Relaxed structures from a DFT study of La on Si's site in GeSi3 (P-4m2)

They can include metastable forms and reference structures, such as a clean host or a free molecule. Learned potentials proposed many of the starting structures, and made any amorphous part.

A periodic cell (Ge24LaSi71, charge +1), relaxed in r2SCAN:
96
Lattice="7.7711 0 -10.9852 3.8855 11.6566 -5.4926 7.7711 3.8855 10.9852" pbc="T T T"
Si 9.725 7.773 -12.387
Si 13.608 11.687 -12.421
Si 9.733 11.504 -12.297
Ge 11.671 7.774 -10.991
Ge 11.706 11.65 -10.962
Ge 7.79 0.111 -10.919
La 7.039 2.627 -9.557
Si 11.64 5.832 -9.593
Si 7.789 5.912 -9.58
Si 11.662 9.703 -9.573
Si 15.533 13.597 -9.595
Si 7.75 9.719 -9.525
Si 9.668 1.938 -8.299
Si 9.724 5.811 -8.224
Si 9.718 9.714 -8.229
Si 13.599 9.71 -8.231
Si 9.738 3.84 -6.912
Si 5.845 7.756 -6.895
Si 9.711 7.766 -6.895
Si 13.585 7.768 -6.894
Si 5.803 11.627 -6.86
Si 9.703 11.66 -6.897
Si 13.594 11.657 -6.899
Si 5.776 3.923 -6.788
Ge 7.803 3.869 -5.484
Ge 11.654 3.898 -5.478
Ge 7.778 7.768 -5.486
Ge 11.651 7.77 -5.488
Ge 7.768 11.657 -5.489
Ge 11.648 11.679 -5.508
Ge 15.54 11.659 -5.503
Si 3.886 1.935 -4.089
Si 7.771 1.935 -4.075
Si 7.779 5.826 -4.089
Si 11.671 5.835 -4.078
Si 3.905 5.904 -4.091
Si 7.768 9.712 -4.085
Si 11.623 9.734 -4.121
Si 15.54 9.72 -4.097
Si 3.907 9.755 -4.137
Si 11.649 13.607 -4.093
Si 15.536 13.586 -4.081
Si 5.819 9.728 -2.754
Si 13.566 9.765 -2.794
Si 13.587 13.608 -2.752
Si 17.506 13.563 -2.79
Si 5.825 1.943 -2.747
Si 9.722 1.946 -2.741
Si 5.841 5.839 -2.744
Si 9.727 5.817 -2.745
Si 13.617 5.803 -2.742
Si 9.713 9.718 -2.74
Si 2.126 3.875 -1.528
Si 13.566 7.805 -1.481
Si 5.849 3.889 -1.412
Si 9.726 3.886 -1.393
Si 13.651 3.867 -1.384
Si 5.842 7.787 -1.413
Si 9.714 7.759 -1.409
Si 9.699 11.662 -1.402
Si 13.58 11.672 -1.405
Ge 15.671 8.355 -0.498
Ge 3.937 3.873 0.023
Ge 7.78 3.89 0
Ge 11.684 3.858 -0.004
Ge 7.774 7.777 0.007
Ge 11.663 7.784 0.022
Ge 7.752 11.654 -0.007
Ge 11.641 11.668 -0.003
Ge 15.532 11.736 -0.021
Ge 15.512 15.514 0.029
Si 3.871 1.93 1.422
Si 7.703 5.831 1.397
Si 11.528 5.799 1.414
Si 7.761 9.719 1.402
Si 11.632 9.731 1.406
Si 11.64 13.594 1.416
Si 5.824 1.943 2.74
Si 13.577 9.692 2.728
Si 9.689 13.605 2.741
Si 5.788 5.822 2.758
Si 9.611 5.836 2.765
Si 9.693 9.722 2.751
Si 13.577 13.588 2.764
Si 12.906 5.731 3.308
Si 5.816 3.877 4.093
Si 9.694 3.883 4.094
Si 9.69 7.786 4.094
Si 9.714 11.667 4.083
Ge 7.756 3.876 5.499
Ge 7.752 7.774 5.495
Ge 11.665 11.688 5.466
Ge 11.582 7.815 5.564
Si 7.775 5.827 6.887
Si 9.714 5.766 8.226
Si 9.739 9.749 8.201

A periodic cell (Ge12LaSi35, atomic moments summing to 0.5 μB), relaxed in r2SCAN:
48
Lattice="-3.8855 -7.7711 -5.4926 3.8855 -7.7711 5.4926 -7.7711 3.8855 5.4926" pbc="T T T"
Si -2.012 -5.824 -2.774
Si -6.57 -5.908 -2.17
Si -1.975 -11.651 -1.52
Si -1.895 -7.753 -1.441
Si -1.877 -3.932 -1.419
Si -5.8 -7.91 -1.337
Si -5.846 -3.86 -1.307
Ge -3.853 -11.675 -0.007
Ge -3.814 -7.79 -0.009
Ge -3.815 -3.886 -0.019
Ge -7.795 -3.862 0.066
La -0.712 -12.994 1.292
Si 0.031 -1.893 1.341
Si -3.869 -9.735 1.386
Si 0.024 -9.675 1.409
Si -7.727 -5.863 1.39
Si -3.824 -5.826 1.357
Si 0.033 -5.799 1.398
Si -3.87 -1.979 1.421
Si -7.802 -1.945 1.484
Si -5.808 -9.8 2.733
Si -1.937 -9.76 2.74
Si -5.749 -5.854 2.703
Si -1.905 -5.872 2.739
Si -9.705 -5.799 2.694
Si -1.894 -1.99 2.713
Si 1.951 -5.906 2.767
Si -5.815 -1.976 2.761
Si -5.665 -7.827 3.992
Si -5.809 -11.719 4.086
Si 1.988 -7.856 4.071
Si -1.902 -7.814 4.091
Si -5.796 -3.924 4.079
Si -1.919 -3.929 4.069
Si -5.802 -0.046 4.096
Ge -7.676 -7.04 4.891
Ge -7.734 -11.621 5.476
Ge -3.834 -7.824 5.524
Ge 0.059 -7.844 5.483
Ge -3.859 -3.919 5.495
Ge -7.745 -3.844 5.491
Ge -3.875 -0.081 5.537
Ge -7.738 0.025 5.511
Si -3.892 -5.862 6.875
Si -0.078 -5.886 6.857
Si -3.891 -2.014 6.931
Si -5.812 -5.89 8.222
Si -1.959 -5.876 8.235

A periodic cell (Ge24LaSi71, atomic moments summing to 0.5 μB), relaxed in r2SCAN:
96
Lattice="7.7711 0 -10.9852 3.8855 11.6566 -5.4926 7.7711 3.8855 10.9852" pbc="T T T"
Si 9.736 9.703 -13.753
Si 9.71 7.784 -12.387
Si 13.639 11.625 -12.363
Si 9.685 11.541 -12.285
Ge 11.658 7.769 -10.995
Ge 11.682 11.643 -10.975
Ge 7.75 0.205 -10.886
Si 11.634 5.827 -9.592
Si 7.759 6.001 -9.594
Si 11.659 9.7 -9.579
Si 15.533 13.602 -9.586
Si 7.727 9.777 -9.501
La 7.461 2.865 -9.445
Si 9.851 1.849 -8.227
Si 9.701 5.798 -8.248
Si 9.714 9.708 -8.234
Si 13.597 9.706 -8.232
Si 13.594 13.596 -8.243
Si 9.742 3.822 -6.919
Si 5.822 7.757 -6.887
Si 9.7 7.753 -6.903
Si 13.584 7.766 -6.894
Si 9.703 11.658 -6.909
Si 13.597 11.654 -6.899
Si 5.742 3.89 -6.814
Si 5.77 11.649 -6.839
Ge 7.776 3.855 -5.514
Ge 11.658 3.897 -5.488
Ge 7.768 7.765 -5.492
Ge 11.641 7.771 -5.497
Ge 7.768 11.65 -5.503
Ge 11.643 11.68 -5.518
Ge 15.539 11.656 -5.49
Ge 3.847 0.003 -5.44
Si 7.763 1.929 -4.09
Si 3.873 1.971 -4.088
Si 7.773 5.812 -4.108
Si 11.661 5.834 -4.086
Si 3.891 5.923 -4.085
Si 7.764 9.711 -4.091
Si 11.615 9.741 -4.131
Si 15.534 9.714 -4.084
Si 3.895 9.814 -4.128
Si 11.688 13.607 -4.101
Si 15.552 13.598 -4.085
Si 5.815 1.943 -2.756
Si 5.837 5.832 -2.754
Si 9.715 5.814 -2.753
Si 1.96 5.851 -2.76
Si 5.817 9.715 -2.757
Si 13.552 9.742 -2.791
Si 13.611 13.611 -2.751
Si 13.598 5.798 -2.742
Si 9.705 9.714 -2.749
Si 9.772 13.591 -2.745
Si 2.068 3.871 -1.477
Si 13.526 7.785 -1.472
Si 5.832 3.884 -1.415
Si 9.716 3.878 -1.404
Si 13.635 3.874 -1.376
Si 5.832 7.775 -1.416
Si 9.705 7.76 -1.413
Si 9.714 11.651 -1.396
Si 13.584 11.67 -1.412
Ge 15.588 8.623 -0.653
Ge 3.921 3.864 0.03
Ge 7.77 3.891 -0.008
Ge 11.663 3.873 -0.009
Ge 7.765 7.774 0.001
Ge 11.641 7.765 0.022
Ge 7.785 11.639 0.031
Ge 11.653 11.666 0.005
Ge 15.525 11.813 -0.009
Si 3.967 1.913 1.417
Si 7.705 5.829 1.396
Si 11.548 5.802 1.409
Si 7.776 9.702 1.421
Si 11.631 9.72 1.401
Si 11.64 13.6 1.419
Si 5.786 5.823 2.75
Si 9.625 5.832 2.743
Si 13.566 9.692 2.74
Si 9.705 9.713 2.765
Si 9.692 13.608 2.751
Si 13.562 13.598 2.793
Si 13.12 5.728 3.098
Si 5.827 3.878 4.088
Si 9.705 3.892 4.093
Si 9.693 7.772 4.093
Si 9.711 11.666 4.091
Ge 7.764 3.885 5.501
Ge 7.754 7.774 5.496
Ge 11.655 11.724 5.488
Ge 11.584 7.842 5.557
Si 7.766 5.832 6.898
Si 9.707 5.783 8.241

A periodic cell (Ge24LaSi71, atomic moments summing to 0.5 μB), relaxed in r2SCAN:
96
Lattice="7.7711 0 -10.9852 3.8855 11.6566 -5.4926 7.7711 3.8855 10.9852" pbc="T T T"
Si 9.726 9.735 -13.729
Si 9.716 7.778 -12.406
Si 9.688 11.702 -12.412
Si 13.642 11.594 -12.315
Ge 7.78 7.79 -11
Ge 11.647 7.781 -10.99
Ge 11.628 11.67 -10.994
Si 7.768 5.846 -9.619
Si 11.666 5.841 -9.578
Si 7.778 9.718 -9.602
Si 11.659 9.723 -9.584
Si 15.505 13.577 -9.628
La 8.655 1.55 -9.469
Si 5.891 1.944 -8.304
Si 9.705 5.86 -8.271
Si 5.846 9.684 -8.265
Si 5.847 5.813 -8.242
Si 9.707 9.73 -8.242
Si 13.601 9.71 -8.235
Si 5.817 3.847 -6.924
Si 5.83 7.758 -6.906
Si 9.712 7.784 -6.904
Si 13.602 7.772 -6.892
Si 5.802 11.63 -6.949
Si 9.701 11.679 -6.9
Si 13.597 11.654 -6.9
Si 9.723 3.987 -6.838
Ge 3.889 0.005 -5.486
Ge 3.901 3.875 -5.491
Ge 7.742 3.885 -5.493
Ge 7.768 7.768 -5.501
Ge 11.653 7.782 -5.503
Ge 7.742 11.647 -5.491
Ge 11.65 11.668 -5.5
Ge 15.542 11.654 -5.495
Ge 11.685 3.945 -5.443
Si 3.878 1.944 -4.084
Si 7.771 1.946 -4.087
Si 3.888 5.808 -4.093
Si 7.77 5.831 -4.088
Si 3.866 9.679 -4.13
Si 7.787 9.706 -4.09
Si 11.657 9.726 -4.11
Si 15.549 9.712 -4.091
Si 11.739 13.602 -4.095
Si 15.574 13.601 -4.102
Si 11.67 5.888 -4.05
Si 5.818 1.957 -2.75
Si 1.956 5.831 -2.755
Si 5.825 9.724 -2.787
Si 13.593 9.719 -2.768
Si 9.71 1.941 -2.747
Si 1.936 1.966 -2.738
Si 5.824 5.842 -2.744
Si 9.711 5.838 -2.74
Si 13.61 5.873 -2.744
Si 9.731 9.71 -2.749
Si 9.833 13.602 -2.722
Si 13.654 13.606 -2.745
Si 13.443 3.852 -1.549
Si 1.878 3.913 -1.391
Si 5.817 3.893 -1.4
Si 9.695 3.889 -1.409
Si 5.82 7.792 -1.403
Si 9.715 7.774 -1.396
Si 13.603 7.805 -1.402
Si 9.741 11.643 -1.399
Si 13.613 11.656 -1.419
Ge 3.853 3.913 -0.01
Ge 7.761 3.885 -0.001
Ge 11.626 3.895 0.001
Ge 7.77 7.771 -0.002
Ge 11.662 7.765 -0.002
Ge 15.48 7.765 0.032
Ge 7.82 11.585 0.044
Ge 11.682 11.646 0.003
Si 4.062 1.962 1.396
Si 7.774 5.826 1.397
Si 11.687 5.831 1.412
Si 11.673 9.703 1.407
Si 11.655 13.596 1.394
Si 7.8 9.663 1.457
Si 5.839 5.835 2.747
Si 9.727 5.829 2.729
Si 9.665 13.556 2.673
Si 9.745 9.691 2.77
Si 2.944 1.987 3.475
Si 5.844 3.901 4.099
Si 9.728 3.894 4.084
Si 9.73 7.753 4.1
Si 9.706 11.653 4.078
Ge 11.49 15.262 5.184
Ge 7.788 3.891 5.494
Ge 7.779 7.771 5.492
Ge 11.659 11.614 5.474
Si 7.775 5.831 6.896

A periodic cell (Ge12LaSi35, atomic moments summing to 0.5 μB), relaxed in r2SCAN:
48
Lattice="-3.8855 -7.7711 -5.4926 3.8855 -7.7711 5.4926 -7.7711 3.8855 5.4926" pbc="T T T"
Si -5.741 -5.809 -2.818
Si -1.914 -5.817 -2.609
Si -2.04 -11.671 -1.421
Si -5.821 -7.716 -1.422
Si -5.854 -3.926 -1.402
Si -1.912 -7.761 -1.337
Si -1.89 -3.878 -1.337
Ge -7.756 -7.753 -0.002
Ge -3.894 -7.759 0.012
Ge -7.778 -3.867 0.043
Ge -3.88 -3.849 -0.016
Ge 0.007 -7.762 0.097
Ge 0.016 -3.904 0.09
La 0.306 -13.284 0.516
Si -3.897 -9.7 1.422
Si -7.767 -5.821 1.407
Si -3.845 -5.786 1.363
Si -3.868 -1.946 1.425
Si -0.017 -9.752 1.509
Si -0.009 -5.822 1.477
Si 0.023 -2.004 1.52
Si -7.787 -1.949 1.501
Si -5.864 -9.729 2.749
Si -5.779 -5.751 2.687
Si 1.944 -9.768 2.758
Si -1.987 -9.738 2.806
Si 1.951 -5.856 2.789
Si -9.676 -5.798 2.796
Si -1.962 -5.824 2.792
Si -5.805 -1.921 2.777
Si -1.948 -1.925 2.794
Si -5.739 -7.699 3.979
Si -5.812 -11.705 4.071
Si -1.973 -7.783 4.12
Si 1.87 -7.829 4.065
Si -5.85 -3.863 4.111
Si -1.958 -3.875 4.118
Si -5.84 0.011 4.124
Ge -7.794 -6.731 4.795
Ge -7.825 3.406 5.293
Ge -0.028 -7.77 5.533
Ge -3.907 -3.878 5.509
Ge -3.91 -7.788 5.553
Ge -0.04 -3.901 5.558
Si -3.915 -5.819 6.898
Si -3.911 -1.927 6.891
Si 0.017 -5.843 6.95
Si -1.956 -5.859 8.221

A periodic cell (Ge24LaSi71, atomic moments summing to 0.5 μB), relaxed in r2SCAN:
96
Lattice="7.7711 0 -10.9852 3.8855 11.6566 -5.4926 7.7711 3.8855 10.9852" pbc="T T T"
Si 9.708 9.719 -13.701
Si 9.712 7.781 -12.371
Si 13.613 11.635 -12.362
Si 9.742 11.718 -12.434
Ge 11.66 7.771 -10.981
Ge 11.654 11.648 -10.991
Ge 7.786 7.828 -10.942
La 8.071 2.26 -10.485
Si 11.655 5.834 -9.573
Si 11.661 9.717 -9.573
Si 7.808 9.776 -9.583
Si 15.529 13.573 -9.596
Si 7.78 5.885 -9.5
Si 5.935 1.953 -8.35
Si 5.816 5.796 -8.208
Si 9.741 5.804 -8.204
Si 9.729 9.712 -8.219
Si 13.605 9.703 -8.233
Si 13.597 13.589 -8.24
Si 9.751 1.929 -8.138
Si 5.828 3.823 -6.911
Si 5.851 7.774 -6.905
Si 9.726 7.763 -6.876
Si 13.598 7.764 -6.888
Si 5.838 11.591 -6.9
Si 9.704 11.661 -6.882
Si 13.597 11.653 -6.895
Si 9.752 3.874 -6.847
Ge 3.926 0.016 -5.522
Ge 3.902 3.848 -5.493
Ge 7.77 3.875 -5.499
Ge 11.683 3.894 -5.454
Ge 3.911 7.713 -5.515
Ge 7.779 7.755 -5.483
Ge 11.669 7.771 -5.47
Ge 7.765 11.657 -5.459
Ge 11.652 11.669 -5.498
Ge 15.542 11.65 -5.495
Si 3.892 1.929 -4.081
Si 7.77 1.938 -4.09
Si 3.94 5.794 -4.131
Si 7.784 5.811 -4.081
Si 7.775 9.699 -4.078
Si 11.644 9.739 -4.102
Si 15.545 9.716 -4.091
Si 11.683 13.598 -4.072
Si 15.557 13.59 -4.08
Si 11.677 5.834 -4.05
Si 3.892 9.553 -4.007
Si 1.996 5.89 -2.823
Si 13.587 9.731 -2.761
Si 5.826 1.929 -2.742
Si 5.844 5.807 -2.737
Si 9.722 5.816 -2.731
Si 13.633 5.793 -2.726
Si 5.851 9.69 -2.72
Si 9.719 9.704 -2.743
Si 9.747 13.589 -2.739
Si 13.622 13.591 -2.735
Si 2.057 3.947 -1.519
Si 13.559 3.819 -1.419
Si 5.827 3.867 -1.39
Si 9.714 3.873 -1.392
Si 5.84 7.75 -1.385
Si 9.715 7.765 -1.394
Si 13.524 7.77 -1.438
Si 9.717 11.646 -1.395
Si 13.616 11.66 -1.381
Ge 15.549 8.798 -0.693
Ge 3.89 3.863 0.043
Ge 7.771 3.877 0.013
Ge 11.645 3.886 0.027
Ge 11.636 7.745 0.041
Ge 7.778 7.757 0.017
Ge 7.778 11.615 0.011
Ge 11.662 11.646 0.001
Si 7.768 5.82 1.418
Si 7.788 9.695 1.429
Si 11.663 9.712 1.413
Si 11.656 13.594 1.403
Si 3.888 1.93 1.48
Si 11.674 5.817 1.458
Si 9.707 5.81 2.748
Si 9.695 13.552 2.718
Si 13.625 13.579 2.706
Si 5.828 5.817 2.752
Si 9.727 9.688 2.763
Si 5.834 3.879 4.1
Si 9.729 3.882 4.098
Si 9.725 7.748 4.103
Si 9.721 11.638 4.098
Ge 11.622 15.084 5.348
Ge 7.782 3.871 5.491
Ge 7.776 7.771 5.49
Si 7.775 5.824 6.885
Si 9.702 5.794 8.237

A periodic cell (Ge12LaSi35, atomic moments summing to 1.3 μB), relaxed in r2SCAN:
48
Lattice="-3.8855 -7.7711 -5.4926 3.8855 -7.7711 5.4926 -7.7711 3.8855 5.4926" pbc="T T T"
Si -2.037 -5.842 -2.824
Si -6.633 -5.878 -2.157
Si -1.981 -11.667 -1.535
Si -1.906 -7.756 -1.457
Si -1.862 -3.945 -1.437
Si -5.747 -3.833 -1.364
Si -5.833 -7.883 -1.321
Ge -3.849 -11.681 -0.009
Ge -3.82 -7.79 -0.019
Ge -7.728 -3.912 0.014
Ge -3.779 -3.879 -0.013
Ge -11.576 -3.826 0.041
La -0.779 -12.928 1.32
Si -3.813 -5.829 1.347
Si 0.031 -1.91 1.35
Si -3.863 -9.732 1.384
Si -7.723 -5.876 1.396
Si 0.027 -5.83 1.392
Si -3.858 -1.973 1.428
Si 0.036 -9.684 1.466
Si -7.797 -1.977 1.474
Si -5.8 -9.798 2.737
Si -1.938 -9.716 2.745
Si -1.902 -5.854 2.73
Si -9.699 -5.8 2.687
Si -5.735 -5.841 2.685
Si -5.811 -1.98 2.749
Si -1.891 -1.966 2.724
Si 1.939 -5.917 2.762
Si -5.677 -7.81 3.988
Si -5.795 -11.715 4.093
Si -1.941 -7.784 4.088
Si 2.007 -7.83 4.116
Si -5.781 -3.925 4.068
Si -1.908 -3.916 4.065
Si -5.809 -0.043 4.096
Ge -7.693 -7.015 4.892
Ge 0.031 -7.85 5.467
Ge -3.857 -7.845 5.537
Ge -7.744 -3.889 5.469
Ge -3.846 -3.941 5.493
Ge -7.74 -0.003 5.509
Ge -3.903 -0.104 5.565
Si -0.103 -5.9 6.841
Si -3.904 -5.879 6.885
Si -3.888 -2.039 6.94
Si -1.975 -5.873 8.24
Si -5.802 -5.865 8.265

A periodic cell (Ge12LaSi35, charge +2, net moment 1 μB), relaxed in HSE06:
48
Lattice="-3.8855 -7.7711 -5.4926 3.8855 -7.7711 5.4926 -7.7711 3.8855 5.4926" pbc="T T T"
Si -2.036 -5.855 -2.85
Si -6.572 -5.938 -2.128
Si -1.946 -11.655 -1.489
Si -1.905 -7.74 -1.45
Si -1.893 -3.936 -1.45
Si -5.799 -7.948 -1.301
Si -5.833 -3.867 -1.289
Ge -3.834 -11.666 0.018
Ge -3.804 -7.786 -0.002
Ge -11.584 -3.868 0.023
Ge -3.799 -3.902 -0.02
Ge -7.8 -3.874 0.058
La -0.812 -12.925 1.391
Si -3.857 -9.725 1.392
Si 0.047 -9.666 1.399
Si -7.722 -5.861 1.393
Si -3.8 -5.834 1.358
Si 0.037 -5.82 1.403
Si -3.857 -1.99 1.426
Si 0.038 -1.929 1.376
Si -7.79 -1.937 1.472
Si -5.801 -9.771 2.718
Si -1.921 -9.77 2.725
Si -1.891 -5.892 2.744
Si -9.684 -5.794 2.708
Si -5.732 -5.808 2.671
Si -5.807 -1.974 2.749
Si -1.89 -2.019 2.726
Si -5.602 -7.784 3.947
Si -5.806 -11.677 4.093
Si -1.876 -7.824 4.104
Si 2.006 -7.818 4.113
Si -1.89 -3.954 4.083
Si -5.773 -3.914 4.077
Si -5.806 -0.033 4.093
Ge -7.609 -7.171 4.957
Ge -7.742 -3.842 5.444
Ge -3.813 -7.814 5.521
Ge 0.068 -7.848 5.509
Ge -3.836 -3.908 5.481
Ge -3.899 -0.081 5.546
Ge -7.751 -0.006 5.478
Si -0.099 -5.881 6.895
Si -3.888 -5.843 6.861
Si -3.882 -2.015 6.93
Si -5.785 -5.868 8.224
Si -1.999 -5.854 8.258
Si -5.808 -2.009 8.254

A periodic cell (Ge12LaSi35, charge +1), relaxed in HSE06:
48
Lattice="-3.8855 -7.7711 -5.4926 3.8855 -7.7711 5.4926 -7.7711 3.8855 5.4926" pbc="T T T"
Si -5.727 -5.857 -2.746
Si -1.97 -11.595 -1.464
Si -5.795 -7.769 -1.406
Si -1.916 -7.727 -1.444
Si -5.801 -3.934 -1.409
Si -1.908 -3.943 -1.439
Ge -3.852 -11.677 0.047
Ge -7.731 -7.793 -0.013
Ge -3.846 -7.778 -0.017
Ge -7.712 -3.875 0.029
Ge -3.837 -3.883 -0.03
La -0.078 -13.612 0.328
Si -3.854 -9.707 1.402
Si -7.715 -5.851 1.364
Si -3.807 -5.825 1.354
Si 0.036 -5.85 1.432
Si -3.834 -1.977 1.397
Si -0.011 -9.624 1.503
Si 0.021 -2.073 1.503
Si -7.753 -1.961 1.462
Si -5.828 -9.727 2.738
Si -9.65 -5.778 2.701
Si -5.751 -5.801 2.674
Si -5.775 -1.961 2.736
Si -9.767 -1.944 2.663
Si -1.963 -9.733 2.801
Si -1.909 -5.847 2.763
Si -1.937 -1.957 2.785
Si -5.719 -11.723 4.032
Si 1.904 -7.861 4.017
Si -5.705 -7.732 4.025
Si -1.9 -7.783 4.11
Si -5.78 -3.899 4.071
Si -1.893 -3.907 4.101
Si -5.781 -0.026 4.077
Ge -7.717 -7.016 5.091
Ge -7.738 3.095 5.088
Ge -3.832 -7.807 5.53
Ge 0.043 -7.796 5.527
Ge -3.848 -3.904 5.484
Ge -7.74 -3.848 5.466
Ge -7.734 -0.075 5.475
Si 0.088 -5.859 6.932
Si -3.861 -5.84 6.864
Si -3.857 -1.956 6.868
Si -5.796 -5.901 8.188
Si -1.904 -5.887 8.18
Si -5.751 -1.958 8.255

A periodic cell (Ge12LaSi35, net moment 1 μB), relaxed in HSE06:
48
Lattice="-3.8855 -7.7711 -5.4926 3.8855 -7.7711 5.4926 -7.7711 3.8855 5.4926" pbc="T T T"
Si -2.012 -5.835 -2.768
Si -6.566 -5.911 -2.172
Si -1.976 -11.649 -1.515
Si -1.898 -7.77 -1.437
Si -1.873 -3.931 -1.42
Si -5.812 -7.916 -1.327
Si -5.848 -3.866 -1.303
Ge -3.851 -11.668 -0.001
Ge -3.821 -7.791 -0.009
Ge -3.813 -3.884 -0.021
Ge -7.793 -3.862 0.074
La -0.72 -12.971 1.285
Si -3.818 -5.825 1.35
Si 0.023 -1.895 1.336
Si -3.871 -9.731 1.389
Si 0.018 -9.672 1.408
Si -7.725 -5.868 1.384
Si 0.033 -5.798 1.41
Si -3.879 -1.979 1.421
Si -7.801 -1.944 1.488
Si -5.807 -9.792 2.736
Si -1.942 -9.768 2.742
Si -1.909 -5.872 2.745
Si -9.706 -5.804 2.683
Si -5.745 -5.846 2.687
Si -1.9 -1.989 2.713
Si 1.95 -5.91 2.779
Si -5.819 -1.987 2.769
Si -5.659 -7.811 3.982
Si -5.791 -11.721 4.077
Si 1.993 -7.863 4.081
Si -1.9 -7.819 4.092
Si -5.8 -3.937 4.087
Si -1.913 -3.927 4.072
Si -5.79 -0.046 4.089
Ge -7.673 -7.018 4.877
Ge -7.716 -11.619 5.472
Ge -3.836 -7.824 5.522
Ge 0.059 -7.843 5.485
Ge -3.858 -3.909 5.49
Ge -7.751 -3.837 5.493
Ge -3.882 -0.091 5.545
Ge -7.728 0.018 5.507
Si -3.894 -5.856 6.862
Si -0.078 -5.883 6.857
Si -3.894 -2.017 6.941
Si -5.81 -5.889 8.217
Si -1.967 -5.878 8.23

A periodic cell (Ge12LaSi35, charge -1), relaxed in HSE06:
48
Lattice="-3.8855 -7.7711 -5.4926 3.8855 -7.7711 5.4926 -7.7711 3.8855 5.4926" pbc="T T T"
Si -5.981 -6.047 -2.645
Si -1.981 -11.696 -1.429
Si -1.903 -7.823 -1.354
Si -5.863 -4.022 -1.39
Si -1.876 -3.951 -1.397
Si -5.884 -7.909 -1.306
Ge -3.877 -7.816 0.013
Ge 0.016 -7.603 0.048
Ge -7.789 -3.914 0.019
Ge -3.86 -3.933 -0.035
Ge -0.031 -15.35 0.068
Ge 0.015 -3.768 0.06
La -0.095 -12.576 1.294
Si -3.889 -9.759 1.413
Si -0.011 -9.544 1.446
Si -7.75 -5.855 1.425
Si -3.853 -5.853 1.377
Si -3.84 -2.007 1.408
Si 0.014 -1.792 1.391
Si -0.004 -5.7 1.465
Si -7.697 -2 1.46
Si -5.782 -5.858 2.742
Si -9.712 -5.834 2.744
Si -5.825 -9.797 2.765
Si -1.965 -9.809 2.781
Si 1.929 -9.764 2.765
Si -1.95 -5.889 2.777
Si 1.926 -5.901 2.805
Si -9.574 -2.035 2.821
Si -5.757 -1.984 2.771
Si -1.907 -2.005 2.759
Si -5.874 -11.713 4.123
Si -1.937 -7.852 4.114
Si -5.759 -7.837 4.064
Si 1.945 -7.84 4.126
Si -1.927 -3.951 4.111
Si -5.822 -3.914 4.108
Si -5.83 -0.038 4.116
Ge -7.749 -6.578 4.656
Ge -3.87 -7.831 5.545
Ge 0.004 -7.823 5.526
Ge 0.01 -3.954 5.546
Ge -3.882 -3.904 5.519
Ge -3.921 -0.061 5.576
Si -3.924 -5.859 6.898
Si -0.07 -5.903 6.953
Si -3.915 -1.994 6.957
Si -2.005 -5.87 8.267

A periodic cell (Ge12LaSi35, charge +3), relaxed in HSE06:
48
Lattice="-3.8855 -7.7711 -5.4926 3.8855 -7.7711 5.4926 -7.7711 3.8855 5.4926" pbc="T T T"
Si -2.087 -5.871 -2.915
Si -6.632 -5.887 -2.089
Si -1.954 -11.65 -1.489
Si -1.932 -7.723 -1.464
Si -1.91 -3.937 -1.471
Si -5.836 -7.912 -1.287
Si -5.791 -3.834 -1.317
Ge -3.845 -11.651 0.012
Ge -3.826 -7.769 -0.017
Ge -11.553 -3.918 0.02
Ge -7.785 -3.924 0
Ge -3.792 -3.899 -0.02
La -0.898 -12.967 1.346
Si -3.874 -9.707 1.382
Si 0.039 -9.664 1.404
Si -7.735 -5.873 1.398
Si -3.814 -5.83 1.361
Si 0.019 -5.834 1.403
Si -3.864 -1.978 1.433
Si 0.02 -1.954 1.393
Si -7.811 -1.95 1.459
Si -5.816 -9.761 2.702
Si -1.933 -9.739 2.705
Si -1.905 -5.876 2.738
Si -9.696 -5.791 2.706
Si -5.745 -5.798 2.662
Si -5.826 -1.981 2.732
Si -1.909 -1.998 2.736
Si 1.946 -5.894 2.759
Si -5.62 -7.775 3.937
Si -5.81 -11.67 4.069
Si -1.883 -7.798 4.109
Si 2.005 -7.797 4.141
Si -5.783 -3.909 4.071
Si -1.899 -3.942 4.086
Si -5.826 -0.03 4.094
Ge -7.618 -7.173 4.966
Ge -7.759 -3.849 5.417
Ge -3.83 -7.833 5.502
Ge 0.059 -7.838 5.518
Ge -3.848 -3.919 5.472
Ge -7.776 -0.031 5.456
Ge -3.933 -0.102 5.56
Si -3.912 -5.855 6.852
Si -0.134 -5.855 6.911
Si -3.901 -2.032 6.934
Si -5.793 -5.859 8.224
Si -2.04 -5.859 8.248

A periodic cell (Ge12LaSi35, charge -2, net moment 1 μB), relaxed in HSE06:
48
Lattice="-3.8855 -7.7711 -5.4926 3.8855 -7.7711 5.4926 -7.7711 3.8855 5.4926" pbc="T T T"
Si -5.932 -5.999 -2.677
Si -1.993 -11.692 -1.455
Si -5.864 -4 -1.415
Si -1.883 -3.943 -1.388
Si -5.875 -7.872 -1.33
Si -1.908 -7.82 -1.347
Ge -3.879 -7.813 0.019
Ge 0.019 -7.625 0.047
Ge -7.774 -3.896 0.027
Ge -3.869 -3.916 -0.035
Ge -0.028 -15.376 0.088
Ge -3.86 -11.722 0.06
Ge 0.016 -3.784 0.073
La -0.025 -12.584 1.148
Si -3.892 -9.755 1.423
Si -7.752 -5.835 1.43
Si -3.857 -5.843 1.377
Si -3.844 -1.988 1.411
Si 0.015 -1.813 1.397
Si -0.015 -9.538 1.473
Si -0.011 -5.72 1.466
Si -7.733 -1.992 1.491
Si -9.708 -5.824 2.739
Si -5.788 -5.846 2.745
Si -5.83 -9.794 2.772
Si -1.96 -9.793 2.779
Si 1.921 -9.752 2.779
Si -1.951 -5.89 2.778
Si 1.923 -5.899 2.801
Si -9.618 -2.033 2.837
Si -5.762 -1.963 2.764
Si -1.91 -1.996 2.766
Si -5.872 -11.709 4.137
Si -5.764 -7.83 4.062
Si -1.961 -7.845 4.12
Si 1.951 -7.832 4.132
Si -5.827 -3.896 4.093
Si -1.92 -3.949 4.116
Si -5.833 -0.03 4.115
Ge -7.758 -6.56 4.642
Ge -0.001 -7.806 5.521
Ge -3.886 -3.898 5.515
Ge -3.893 -7.824 5.574
Ge -3.911 -0.038 5.567
Si -3.935 -5.845 6.911
Si -3.917 -1.98 6.949
Si -0.06 -5.894 6.967
Si -1.999 -5.863 8.269
